Relaxed structures: P42/nmc ZrO2(100) on C2/c PrNbO4(010)

3 cells of ZrO2(100) on 2 of PrNbO4(010), with [001] along [001]; the film is strained by +4.2% and −2.8% in the plane and −0.6% along its normal. The learned potential PET-MAD placed the film on the substrate, for up to three pairs of terminations. DFT then relaxed up to 6 Å on each side of the interface, with the rest of the substrate held and the rest of the film rigid, and the same atoms of each slab alone.

The interface (16 Nb, 130 O, 16 Pr and 33 Zr atoms), relaxed in r2SCAN+rVV10:
195
Lattice="5.19 0 0 0.7334 10.9556 0 0 0 56" pbc="T T F"
O 0.321 1.069 7.209
O 2.64 4.428 7.209
O 0.688 6.546 7.209
O 3.006 9.906 7.209
Pr 4.072 2.744 8.084
Pr 4.439 8.222 8.084
Nb 1.295 0.007 8.326
Nb 1.662 5.485 8.326
O 2.525 1.27 9.132
O 0.44 4.215 9.132
O 2.892 6.748 9.132
O 0.807 9.693 9.132
O 5.042 1.328 9.93
O 3.113 4.154 9.93
O 5.409 6.806 9.93
O 3.48 9.631 9.93
Nb 3.893 0.003 10.712
Nb 4.259 5.481 10.712
Pr 1.483 2.743 11.024
Pr 1.849 8.221 11.024
O 2.708 0.819 11.879
O 5.439 4.66 11.881
O 3.075 6.297 11.879
O 5.806 10.138 11.881
O 5.271 1.91 12.927
O 2.881 3.567 12.927
O 5.637 7.388 12.927
O 3.248 9.045 12.927
Pr 1.297 0 13.814
Pr 1.664 5.478 13.814
Nb 4.076 2.739 14.073
Nb 4.443 8.217 14.073
O 2.968 1.425 14.908
O 5.184 4.053 14.908
O 3.335 6.903 14.908
O 5.55 9.53 14.908
O 0.373 1.425 15.655
O 2.589 4.053 15.655
O 0.74 6.903 15.655
O 2.955 9.53 15.655
Nb 1.481 2.739 16.49
Nb 1.848 8.217 16.49
Pr 3.893 0 16.749
Pr 4.259 5.478 16.749
O 2.676 1.91 17.636
O 0.286 3.567 17.636
O 3.042 7.388 17.636
O 0.653 9.045 17.636
O 0.103 0.829 18.616
O 2.859 4.649 18.616
O 0.469 6.306 18.616
O 3.226 10.127 18.616
Pr 4.076 2.739 19.503
Pr 4.443 8.217 19.503
Nb 1.298 0 19.762
Nb 1.664 5.478 19.762
O 2.405 1.314 20.597
O 0.556 4.164 20.597
O 2.772 6.791 20.597
O 0.923 9.642 20.597
O 5 1.314 21.344
O 3.151 4.164 21.344
O 5.367 6.791 21.344
O 3.518 9.642 21.344
Nb 3.893 0 22.179
Nb 4.259 5.478 22.179
Pr 1.481 2.739 22.438
Pr 1.848 8.217 22.438
O 2.698 0.829 23.325
O 5.454 4.649 23.325
O 3.064 6.306 23.325
O 5.821 10.127 23.325
O 5.25 1.881 24.297
O 2.885 3.565 24.307
O 5.586 7.391 24.298
O 3.282 9.039 24.335
Pr 1.625 5.515 25.176
Pr 2.084 10.933 25.207
Nb 4.076 2.726 25.444
Nb 4.453 8.213 25.543
O 5.262 3.985 26.275
O 3.105 7.007 26.302
O 0.639 9.389 26.277
O 2.89 1.513 26.361
O 0.299 1.362 26.967
O 2.656 4.155 26.97
O 5.601 6.973 26.986
O 3.317 9.431 27.066
Nb 1.448 2.778 27.597
Nb 1.844 8.206 27.633
Pr 4.193 5.412 28.302
Pr 3.935 0.144 28.451
O 0.24 3.394 28.879
O 2.246 6.799 28.851
O 1.333 9.519 28.851
O 2.511 2.206 29.005
O 2.827 0.117 30.459
O 0.15 0.716 30.505
O 3.787 5.232 30.563
Zr 1.173 2.541 30.757
O 0.805 8.079 30.91
O 3.341 8.203 30.895
Zr 2.055 6.441 31.027
Zr 1.973 9.807 30.992
O 1.177 4.541 31.125
O 4.813 2.673 32.133
Zr 3.86 0.752 32.212
O 2.276 2.168 32.356
Zr 4.594 4.734 32.471
Zr 4.608 8.213 32.488
O 5.804 10.004 32.608
O 0.569 6.403 32.726
O 3.18 6.386 32.732
O 3.213 10.027 32.677
O 3.458 0.988 34.292
O 0.888 4.379 34.284
O 3.507 4.404 34.301
Zr 1.859 2.481 34.435
Zr 2.009 6.13 34.436
O 3.833 8.217 34.407
O 0.816 0.799 34.549
O 1.234 8.078 34.504
Zr 2.251 9.813 34.485
Zr 4.368 0.891 36.164
O 0.292 2.637 36.163
O 2.881 2.614 36.164
Zr 4.613 4.543 36.164
O 0.537 6.289 36.163
O 3.125 6.266 36.164
Zr 4.857 8.195 36.164
O 0.781 9.941 36.163
O 3.369 9.918 36.164
O 0.73 0.792 37.95
O 3.332 0.807 37.952
Zr 1.848 2.539 37.952
O 0.975 4.444 37.95
O 3.576 4.459 37.952
Zr 2.092 6.191 37.952
O 1.219 8.096 37.95
O 3.82 8.111 37.952
Zr 2.337 9.843 37.952
Zr 4.368 0.891 39.739
O 0.292 2.637 39.738
O 2.881 2.614 39.739
Zr 4.613 4.543 39.739
O 0.537 6.289 39.738
O 3.125 6.266 39.739
Zr 4.857 8.195 39.739
O 0.781 9.941 39.738
O 3.369 9.918 39.739
O 0.73 0.792 41.526
O 3.332 0.807 41.527
Zr 1.848 2.539 41.528
O 0.975 4.444 41.526
O 3.576 4.459 41.527
Zr 2.092 6.191 41.528
O 1.219 8.096 41.526
O 3.82 8.111 41.527
Zr 2.337 9.843 41.528
Zr 4.368 0.891 43.314
O 0.292 2.637 43.313
O 2.881 2.614 43.314
Zr 4.613 4.543 43.314
O 0.537 6.289 43.313
O 3.125 6.266 43.314
Zr 4.857 8.195 43.314
O 0.781 9.941 43.313
O 3.369 9.918 43.314
O 0.76 0.757 44.995
Zr 1.789 2.485 45.002
O 1.005 4.409 44.995
Zr 2.033 6.136 45.002
O 1.249 8.061 44.995
Zr 2.277 9.788 45.002
O 3.371 0.908 45.146
O 3.615 4.56 45.146
O 3.86 8.212 45.146
O 5.288 2.601 46.929
O 2.723 2.712 46.888
O 5.532 6.253 46.929
O 2.967 6.363 46.888
O 5.777 9.905 46.929
O 3.212 10.015 46.888
Zr 4.031 0.841 47.156
Zr 4.276 4.493 47.156
Zr 4.52 8.145 47.156
Zr 1.493 2.557 48.444
Zr 1.737 6.208 48.444
Zr 1.982 9.86 48.444
O 0.325 0.793 48.738
O 2.796 0.902 48.742
O 0.569 4.445 48.738
O 3.041 4.554 48.742
O 0.814 8.097 48.738
O 3.285 8.206 48.742

The strained slab of P42/nmc ZrO2(100) alone (66 O and 33 Zr atoms), relaxed in r2SCAN+rVV10:
99
Lattice="5.19 0 0 0.7334 10.9556 0 0 0 32" pbc="T T F"
O 3.175 1.275 7.038
O 0.55 4.492 7.033
O 0.594 8.016 6.98
O 3.081 8.027 6.986
O 0.629 0.744 7.141
O 3.014 4.483 7.08
Zr 1.715 6.218 7.327
Zr 1.806 9.704 7.306
Zr 1.721 2.663 7.352
Zr 4.325 4.494 8.642
Zr 4.39 8.086 8.583
Zr 4.214 0.936 8.688
O 5.668 9.842 8.818
O 3.123 9.906 8.778
O 0.251 2.655 8.873
O 3.002 6.331 8.873
O 5.582 6.27 8.904
O 2.855 2.774 9.009
O 3.287 0.806 10.624
O 3.678 4.619 10.639
O 3.869 8.2 10.615
O 0.667 0.75 10.674
Zr 2.304 9.804 10.745
Zr 1.767 2.462 10.762
O 1.055 4.398 10.807
Zr 2.043 6.148 10.765
O 1.286 8.078 10.813
Zr 4.372 0.885 12.455
O 0.296 2.631 12.455
O 2.884 2.608 12.455
Zr 4.617 4.537 12.455
O 0.54 6.283 12.455
O 3.129 6.26 12.455
Zr 4.861 8.189 12.455
O 0.785 9.935 12.455
O 3.373 9.912 12.455
O 0.734 0.787 14.242
O 3.335 0.801 14.243
Zr 1.851 2.533 14.244
O 0.979 4.438 14.242
O 3.58 4.453 14.243
Zr 2.096 6.185 14.244
O 1.223 8.09 14.242
O 3.824 8.105 14.243
Zr 2.34 9.837 14.244
Zr 4.372 0.885 16.03
O 0.296 2.631 16.03
O 2.884 2.608 16.03
Zr 4.617 4.537 16.03
O 0.54 6.283 16.03
O 3.129 6.26 16.03
Zr 4.861 8.189 16.03
O 0.785 9.935 16.03
O 3.373 9.912 16.03
O 0.734 0.787 17.817
O 3.335 0.801 17.818
Zr 1.851 2.533 17.819
O 0.979 4.438 17.817
O 3.58 4.453 17.818
Zr 2.096 6.185 17.819
O 1.223 8.09 17.817
O 3.824 8.105 17.818
Zr 2.34 9.837 17.819
Zr 4.372 0.885 19.605
O 0.296 2.631 19.605
O 2.884 2.608 19.605
Zr 4.617 4.537 19.605
O 0.54 6.283 19.605
O 3.129 6.26 19.605
Zr 4.861 8.189 19.605
O 0.785 9.935 19.605
O 3.373 9.912 19.605
O 0.764 0.751 21.287
Zr 1.792 2.479 21.294
O 1.009 4.403 21.287
Zr 2.037 6.131 21.294
O 1.253 8.055 21.287
Zr 2.281 9.782 21.294
O 3.374 0.903 21.437
O 3.619 4.554 21.437
O 3.864 8.206 21.437
O 5.292 2.595 23.22
O 2.726 2.706 23.179
O 5.536 6.247 23.22
O 2.971 6.358 23.179
O 5.78 9.899 23.22
O 3.215 10.01 23.179
Zr 4.035 0.835 23.448
Zr 4.279 4.487 23.448
Zr 4.524 8.139 23.448
Zr 1.496 2.551 24.735
Zr 1.741 6.203 24.735
Zr 1.985 9.854 24.735
O 0.328 0.787 25.03
O 2.8 0.896 25.034
O 0.573 4.439 25.03
O 3.044 4.548 25.034
O 0.817 8.091 25.03
O 3.289 8.2 25.034
